Relaxed structures: GaAs0.4375Sb0.5625/Al0.875Ga0.125As0.4375Sb0.5625 on InP(001)

Each layer is strained to the substrate's lattice, and an alloy is one quasirandom cell.

A superlattice of the two layers (Al22As20Ga26Sb28), relaxed in r2SCAN:
96
Lattice="8.3226 0 0 0 8.3226 0 0 0 35.7401" pbc="T T T"
Ga 4.151 4.043 0.649
Ga 0.019 4.159 0.556
Ga 0.063 0.012 0.689
Ga 4.08 0.103 0.779
As 2.043 0.049 2.168
Sb 6.263 0.035 2.238
Sb 2.053 4.137 2.163
Sb 6.276 4.123 2.175
Ga 2.076 6.35 3.564
Ga 1.984 2 3.68
Ga 6.237 6.228 3.723
Ga 6.363 2.09 3.835
As 0.07 2.066 5.221
Sb 4.118 2.07 5.22
Sb 0.054 6.251 5.207
Sb 4.098 6.256 5.215
Ga 0.096 0.1 6.689
Ga 0.113 4.056 6.673
Ga 4.053 0.003 6.799
Ga 4.037 4.16 6.778
As 2.04 0.028 8.201
Sb 6.27 0.03 8.19
As 2.04 4.131 8.199
Sb 6.269 4.132 8.19
Ga 1.988 6.238 9.532
Ga 2.068 2.082 9.621
Ga 6.362 6.255 9.703
Ga 6.241 2.067 9.793
As 0.043 2.072 11.071
As 4.109 2.064 11.07
Sb 4.126 6.249 11.079
As 0.064 6.255 11.072
Ga 0.025 4.16 12.408
Ga 0.105 0.009 12.467
Ga 4.147 4.043 12.507
Ga 4.045 0.108 12.565
As 2.043 0.045 14
Sb 6.268 0.034 13.966
Sb 2.052 4.138 14.025
Sb 6.279 4.125 14.02
Ga 2.072 6.354 15.415
Ga 1.986 1.99 15.523
Ga 6.241 6.272 15.51
Ga 6.358 2.044 15.616
As 0.041 2.024 17.04
Sb 4.143 2.035 17.041
Sb 0.027 6.281 17.039
Sb 4.126 6.297 17.034
Al 0.02 4.035 18.442
Al 0.085 0.111 18.585
Al 4.154 4.166 18.561
Al 4.057 0.006 18.708
As 2.031 0.046 20.109
Sb 6.273 0.035 20.143
Sb 2.046 4.137 20.091
Sb 6.287 4.126 20.101
Al 1.972 6.349 21.519
Al 2.072 1.996 21.626
Al 6.379 6.238 21.672
Al 6.242 2.085 21.776
As 0.055 2.071 23.064
As 4.099 2.067 23.061
As 0.074 6.254 23.074
Sb 4.119 6.252 23.059
Al 0.104 0.007 24.437
Al 0.117 4.155 24.427
Ga 4.06 0.1 24.542
Al 4.032 4.044 24.528
Sb 6.27 0.042 25.947
As 2.042 0.03 25.954
As 2.039 4.125 25.959
Sb 6.268 4.117 25.954
Ga 2.071 6.241 27.293
Al 1.984 2.078 27.379
Al 6.235 6.255 27.47
Al 6.368 2.063 27.598
As 0.083 2.054 28.96
Sb 4.11 2.064 28.964
Sb 0.056 6.257 28.966
Sb 4.092 6.267 28.965
Al 0.032 4.037 30.401
Al 0.127 0.113 30.48
Al 4.14 4.162 30.523
Al 4.016 0.009 30.599
Sb 6.271 0.032 31.979
Sb 6.286 4.126 32.042
As 2.031 0.046 32.055
Sb 2.042 4.136 32.07
Al 1.969 6.358 33.479
Al 2.069 1.986 33.587
Al 6.373 6.275 33.562
Al 6.241 2.042 33.662
As 0.018 2.04 34.982
As 4.132 2.027 34.98
As 0.036 6.291 34.993
Sb 4.146 6.278 34.988
